Relaxed structures: P63/mmc Ho(10-10) on P4/nmm BaHfN2(001)

5 cells of Ho(10-10) on 6 of BaHfN2(001), with [2-423] along [120]; the film is strained by +2.6% and −0.2% in the plane and −0.9% along its normal. The learned potential PET-MAD placed the film on the substrate, for up to three pairs of terminations. DFT then relaxed up to 6 Å on each side of the interface, with the rest of the substrate held and the rest of the film rigid, and the same atoms of each slab alone.

The interface (Ba36Hf36Ho40N72), relaxed in r2SCAN+rVV10:
184
Lattice="4.1228 8.2456 0 -8.2456 8.2456 0 0 0 50.4" pbc="T T F"
Ba 0.004 2.057 7.39
Ba -4.119 6.18 7.39
Ba 0.004 6.18 7.39
Ba -4.119 10.303 7.39
Ba 0.004 10.303 7.39
Ba -4.119 14.426 7.39
N -2.068 4.116 7.738
N 2.055 4.116 7.738
N -6.191 8.239 7.738
N -2.068 8.239 7.738
N 2.055 8.239 7.738
N -2.068 12.362 7.738
Hf -2.062 4.12 9.702
Hf 2.061 4.12 9.702
Hf -6.185 8.243 9.702
Hf -2.062 8.243 9.702
Hf 2.061 8.243 9.702
Hf -2.062 12.366 9.702
N 0 -0.001 10.422
N -2.06 2.059 10.424
N -4.123 4.122 10.422
N 0 4.122 10.422
N -6.183 6.182 10.424
N -2.06 6.182 10.424
N 2.063 6.182 10.424
N -4.123 8.244 10.422
N 0 8.244 10.422
N -6.183 10.305 10.424
N -2.06 10.305 10.424
N -4.123 12.367 10.422
Hf 0.001 2.061 11.134
Hf -4.122 6.184 11.134
Hf 0.001 6.184 11.134
Hf -4.122 10.306 11.134
Hf 0.001 10.306 11.134
Hf -4.122 14.429 11.134
N 0 2.061 13.113
N -4.123 6.184 13.113
N 0 6.184 13.113
N -4.123 10.307 13.113
N 0 10.307 13.113
N -4.123 14.43 13.113
Ba -2.061 4.123 13.33
Ba 2.061 4.123 13.33
Ba -6.184 8.246 13.33
Ba -2.061 8.246 13.33
Ba 2.061 8.246 13.33
Ba -2.061 12.368 13.33
Ba 0 2.061 15.862
Ba -4.123 6.184 15.862
Ba 0 6.184 15.862
Ba -4.123 10.307 15.862
Ba 0 10.307 15.862
Ba -4.123 14.43 15.862
N -2.061 4.123 16.079
N 2.061 4.123 16.079
N -6.184 8.246 16.079
N -2.061 8.246 16.079
N 2.061 8.246 16.079
N -2.061 12.368 16.079
Hf -2.061 4.123 18.059
Hf 2.061 4.123 18.059
Hf -6.184 8.246 18.059
Hf -2.061 8.246 18.059
Hf 2.061 8.246 18.059
Hf -2.061 12.368 18.059
N 0 0 18.774
N -2.061 2.061 18.774
N -4.123 4.123 18.774
N 0 4.123 18.774
N -6.184 6.184 18.774
N -2.061 6.184 18.774
N 2.061 6.184 18.774
N -4.123 8.246 18.774
N 0 8.246 18.774
N -6.184 10.307 18.774
N -2.061 10.307 18.774
N -4.123 12.368 18.774
Hf 0 2.061 19.489
Hf -4.123 6.184 19.489
Hf 0 6.184 19.489
Hf -4.123 10.307 19.489
Hf 0 10.307 19.489
Hf -4.123 14.43 19.489
N 0 2.061 21.468
N -4.123 6.184 21.468
N 0 6.184 21.468
N -4.123 10.307 21.468
N 0 10.307 21.468
N -4.123 14.43 21.468
Ba -2.061 4.123 21.686
Ba 2.061 4.123 21.686
Ba -6.184 8.246 21.686
Ba -2.061 8.246 21.686
Ba 2.061 8.246 21.686
Ba -2.061 12.368 21.686
Ba 0 2.061 24.218
Ba -4.123 6.184 24.218
Ba 0 6.184 24.218
Ba -4.123 10.307 24.218
Ba 0 10.307 24.218
Ba -4.123 14.43 24.218
N -2.061 4.123 24.435
N 2.061 4.123 24.435
N -6.184 8.246 24.435
N -2.061 8.246 24.435
N 2.061 8.246 24.435
N -2.061 12.368 24.435
Hf -2.059 4.137 26.41
Hf 2.056 4.134 26.405
Hf -6.196 8.245 26.402
Hf -2.06 8.245 26.411
Hf 2.072 8.239 26.409
Hf -2.057 12.363 26.404
N -2.05 2.065 27.089
N -4.118 4.12 27.122
N -4.135 8.246 27.093
N 0.014 8.242 27.11
N -6.202 10.315 27.098
N -2.054 10.302 27.148
N -4.125 12.367 27.113
N -2.072 14.425 27.111
N 0 4.151 27.152
N -2.059 6.197 27.169
N 2.068 6.186 27.175
N 4.12 8.241 27.184
Hf -0.01 2.085 27.834
Hf -4.14 6.186 27.825
Hf -4.136 10.306 27.805
Hf 0.03 10.286 27.835
Hf 0.004 6.212 27.889
Hf -4.114 14.413 27.869
N 0.002 2.107 29.828
N -4.197 6.183 29.806
N -4.167 10.341 29.786
N 0.082 10.251 29.823
Ba 2.028 4.175 29.905
N 0.049 6.218 29.901
Ba -6.22 8.272 29.898
Ba -2.027 12.23 29.913
N -4.123 14.389 29.88
Ba -2.084 4.236 30.001
Ba 2.157 8.232 30.001
Ba -2.114 8.225 30.073
Ho -4.546 6.115 32.036
Ho -4.366 10.515 31.998
Ho 0.056 2.241 32.074
Ho 0.315 10.1 32.053
Ho 0.216 6.209 32.235
Ho -4.168 14.338 32.187
Ho -2.426 8.263 33.517
Ho -2.243 4.496 33.691
Ho -1.767 11.727 33.711
Ho -6.17 8.391 33.752
Ho -6.17 11.931 34.844
Ho -1.021 1.81 35.387
Ho -0.136 8.557 35.412
Ho -3.796 6.697 35.737
Ho -2.808 13.79 35.709
Ho -0.692 5.256 36.429
Ho -3.257 10.241 36.357
Ho 2.586 6.912 36.505
Ho 0.097 11.759 36.498
Ho -6.483 8.753 36.742
Ho 0.492 2.833 38.552
Ho -5.279 6.131 38.552
Ho -1.981 7.78 38.552
Ho 1.317 9.429 38.552
Ho -4.455 12.727 38.552
Ho -2.396 4.482 39.594
Ho 0.903 6.131 39.594
Ho -4.869 9.429 39.594
Ho -1.571 11.078 39.594
Ho -4.045 16.026 39.594
Ho -1.163 2.001 41.587
Ho -3.637 6.948 41.587
Ho -0.339 8.598 41.587
Ho -6.111 11.896 41.587
Ho -2.812 13.545 41.587
Ho -0.751 5.301 42.655
Ho 2.547 6.95 42.655
Ho -6.523 8.6 42.655
Ho -3.225 10.249 42.655
Ho 0.074 11.898 42.655

The strained slab of P63/mmc Ho(10-10) alone (Ho40), relaxed in r2SCAN+rVV10:
40
Lattice="4.1228 8.2456 0 -8.2456 8.2456 0 0 0 24" pbc="T T F"
Ho 0.492 2.852 6.985
Ho -5.281 6.153 6.985
Ho -1.983 7.802 6.985
Ho 1.317 9.45 6.985
Ho -4.456 12.748 6.985
Ho -2.394 4.503 8.048
Ho 0.903 6.152 8.049
Ho -4.868 9.45 8.05
Ho -1.57 11.1 8.049
Ho -4.044 16.047 8.05
Ho -1.157 2.03 9.938
Ho -3.631 6.976 9.938
Ho -0.333 8.626 9.937
Ho -6.105 11.924 9.938
Ho -2.806 13.573 9.938
Ho -0.746 5.328 10.971
Ho 2.552 6.977 10.971
Ho -6.518 8.626 10.971
Ho -3.219 10.275 10.971
Ho 0.079 11.924 10.971
Ho 0.494 2.856 13.096
Ho -5.278 6.154 13.096
Ho -1.98 7.803 13.096
Ho 1.318 9.452 13.096
Ho -4.454 12.751 13.096
Ho -2.394 4.505 14.138
Ho 0.904 6.154 14.138
Ho -4.868 9.453 14.138
Ho -1.57 11.102 14.138
Ho -4.043 16.049 14.138
Ho -1.162 2.024 16.131
Ho -3.636 6.972 16.131
Ho -0.337 8.621 16.131
Ho -6.109 11.919 16.131
Ho -2.811 13.568 16.131
Ho -0.75 5.325 17.199
Ho 2.548 6.974 17.199
Ho -6.522 8.623 17.199
Ho -3.224 10.272 17.199
Ho 0.075 11.921 17.199
